Relaxed structures: Sr0.5Pb0.5TiO3/Sr0.5Pb0.5Zr0.5Ti0.5O3 on Sr0.5Pb0.5Zr0.25Ti0.75O3(001)

Each layer is strained to the substrate's lattice, and an alloy is one ordered cell. In a superlattice, the layers' middles were held while the interfaces relaxed.

Bulk Sr0.5Pb0.5TiO3, strained in its (001) plane, started from a⁻a⁻c⁻ tilts (Sr0.5Pb0.5TiO3), relaxed in r2SCAN:
{"group": "P2/c", "cell": {"a": 5.615, "b": 5.615, "c": 7.768, "beta": 90.01}, "sites": [["O", "2e", 0, 0.0252, 0.75], ["O", "2f", 0.5, 0.4766, 0.75], ["O", "4g", 0.2468, 0.2532, 0.0128], ["O", "4g", 0.2477, 0.2523, 0.4872], ["Pb", "2f", 0.5, 0.0046, 0.25], ["Sr", "2e", 0, 0.4982, 0.75], ["Ti", "2a", 0, 0, 0], ["Ti", "2b", 0.5, 0.5, 0]]}

Bulk Sr0.5Pb0.5Zr0.5Ti0.5O3, strained in its (001) plane, started from a⁻a⁻c⁺ tilts (Sr0.5Pb0.5Zr0.5Ti0.5O3), relaxed in r2SCAN:
{"group": "P-1", "cell": {"a": 5.615, "b": 5.615, "c": 8.148, "alpha": 90.0, "beta": 90.06, "gamma": 90.0}, "sites": [["O", "2i", 0.0199, 0.0386, 0.257], ["O", "2i", 0.2052, 0.721, 0.4882], ["O", "2i", 0.221, 0.7051, 0.0116], ["O", "2i", 0.2726, 0.2113, 0.5282], ["O", "2i", 0.2879, 0.2285, 0.9712], ["O", "2i", 0.4897, 0.4582, 0.2431], ["Pb", "2i", 0.487, 0.0051, 0.2503], ["Sr", "2i", 0.0132, 0.4951, 0.7502], ["Ti", "1b", 0, 0, 0.5], ["Ti", "1e", 0.5, 0.5, 0], ["Zr", "1a", 0, 0, 0], ["Zr", "1h", 0.5, 0.5, 0.5]]}

Bulk Sr0.5Pb0.5Zr0.5Ti0.5O3, strained in its (001) plane, started from a⁻a⁻c⁻ tilts (Sr0.5Pb0.5Zr0.5Ti0.5O3), relaxed in r2SCAN:
{"group": "P-1", "cell": {"a": 5.615, "b": 5.615, "c": 8.168, "alpha": 90.04, "beta": 90.36, "gamma": 90.0}, "sites": [["O", "2i", 0.0206, 0.9817, 0.7432], ["O", "2i", 0.1985, 0.2858, 0.5014], ["O", "2i", 0.2136, 0.6978, 0.0138], ["O", "2i", 0.2792, 0.7957, 0.4836], ["O", "2i", 0.298, 0.2184, 0.9973], ["O", "2i", 0.4843, 0.5216, 0.757], ["Pb", "2i", 0.4907, 0.9923, 0.7509], ["Sr", "2i", 0.0015, 0.5001, 0.7489], ["Ti", "1b", 0, 0, 0.5], ["Ti", "1e", 0.5, 0.5, 0], ["Zr", "1a", 0, 0, 0], ["Zr", "1h", 0.5, 0.5, 0.5]]}

A superlattice of the two layers (72 O, 12 Pb, 12 Sr, 18 Ti and 6 Zr atoms), relaxed in r2SCAN:
120
Lattice="5.615 0 0 0 5.615 0 -0.0171 -0.1661 47.908" pbc="T T T"
O 4.145 4.206 -0.002
Sr 2.825 0.106 1.91
O 2.687 2.763 1.91
Pb 0.104 3.062 1.913
O 0.071 5.514 1.907
O 4.2 1.364 3.812
O 4.131 4.219 3.787
Ti 0.006 0.15 3.861
O 1.438 1.292 3.939
Ti 2.849 2.907 3.866
O 1.362 4.123 3.923
Sr 2.828 0.057 5.822
O 2.892 2.804 5.817
Pb 0.07 2.961 5.821
O 5.491 5.525 5.812
O 1.419 1.388 7.664
O 1.42 4.227 7.671
Ti 0 0 7.768
Ti 2.808 2.808 7.768
O 4.195 1.388 7.864
O 4.196 4.227 7.871
O 0.143 0.005 9.71
Sr 2.798 0.001 9.71
O 2.674 2.803 9.71
Pb 5.588 2.808 9.71
O 4.196 4.227 11.548
O 4.195 1.388 11.555
Ti 0 0 11.652
Ti 2.808 2.808 11.652
O 1.42 4.227 11.748
O 1.419 1.388 11.755
Sr 2.817 -0.001 13.594
O 5.472 -0.005 13.594
Pb 0.027 2.807 13.594
O 2.941 2.812 13.594
O 1.48 4.223 15.449
Ti 5.518 0.019 15.543
O 1.467 1.381 15.452
Ti 2.689 2.815 15.532
O 4.233 1.361 15.613
O 4.254 4.214 15.622
O 0.136 -0.04 17.477
Sr 2.717 0.016 17.477
O 2.843 2.797 17.484
Pb 5.365 2.879 17.481
Ti 5.532 0.038 19.403
O 4.233 1.343 19.366
Ti 2.658 2.82 19.45
O 4.277 4.19 19.367
O 1.473 1.37 19.479
O 1.503 4.23 19.479
O 5.568 -0.072 21.351
Sr 2.762 0.055 21.356
O 2.971 2.785 21.397
Pb 5.421 2.912 21.351
Zr -0.009 0.02 23.431
O 1.289 1.63 23.388
Ti 2.772 2.83 23.418
O 4.439 3.905 23.442
O 1.738 4.408 23.355
O 3.952 1.188 23.486
O 2.774 2.857 25.392
Pb 5.571 2.868 25.445
Sr 2.799 -0.005 25.46
O 0.078 5.463 25.518
O 4.464 1.536 27.377
Ti 5.601 -0.026 27.501
O 1.602 1.078 27.499
Zr 2.783 2.777 27.494
O 4.009 4.462 27.486
O 1.146 4.016 27.623
Sr 2.799 -0.037 29.524
O 5.511 0.06 29.479
Pb 5.553 2.716 29.541
O 2.928 2.669 29.589
O 1.22 1.61 31.549
O 1.691 4.352 31.459
Zr -0.007 -0.064 31.572
Ti 2.801 2.744 31.572
O 4.382 3.878 31.594
O 3.911 1.135 31.684
Sr 2.799 -0.085 33.622
Pb 0.035 2.783 33.606
O 2.678 2.819 33.557
O 0.095 5.422 33.669
O 4.459 1.479 35.522
O 4.001 4.411 35.644
Ti -0.009 -0.089 35.656
O 1.595 1.025 35.667
Zr 2.798 2.718 35.656
O 1.138 3.957 35.789
O 5.502 0.014 37.642
Sr 2.798 -0.094 37.689
Pb 5.561 2.653 37.705
O 2.918 2.617 37.755
O 1.677 4.295 39.644
Zr -0.008 -0.109 39.745
O 1.208 1.559 39.705
Ti 2.803 2.685 39.742
O 3.897 1.076 39.848
O 4.365 3.832 39.779
O 2.65 2.728 41.736
Sr 2.813 -0.14 41.806
Pb 0.068 2.768 41.802
O 0.089 5.364 41.856
Ti 0.013 -0.11 43.844
O 4.422 1.354 43.759
Zr 2.825 2.671 43.835
O 3.999 4.319 43.822
O 1.59 0.93 43.871
O 1.104 3.842 43.913
Sr 2.84 -0.096 45.924
O 2.782 2.614 45.924
Pb 0.084 2.875 45.931
O 5.546 5.364 45.879
Ti 0.003 -0.006 47.836
O 1.411 1.143 47.823
O 1.357 3.98 47.816
O 4.164 1.178 47.895
Ti 2.836 2.735 47.876
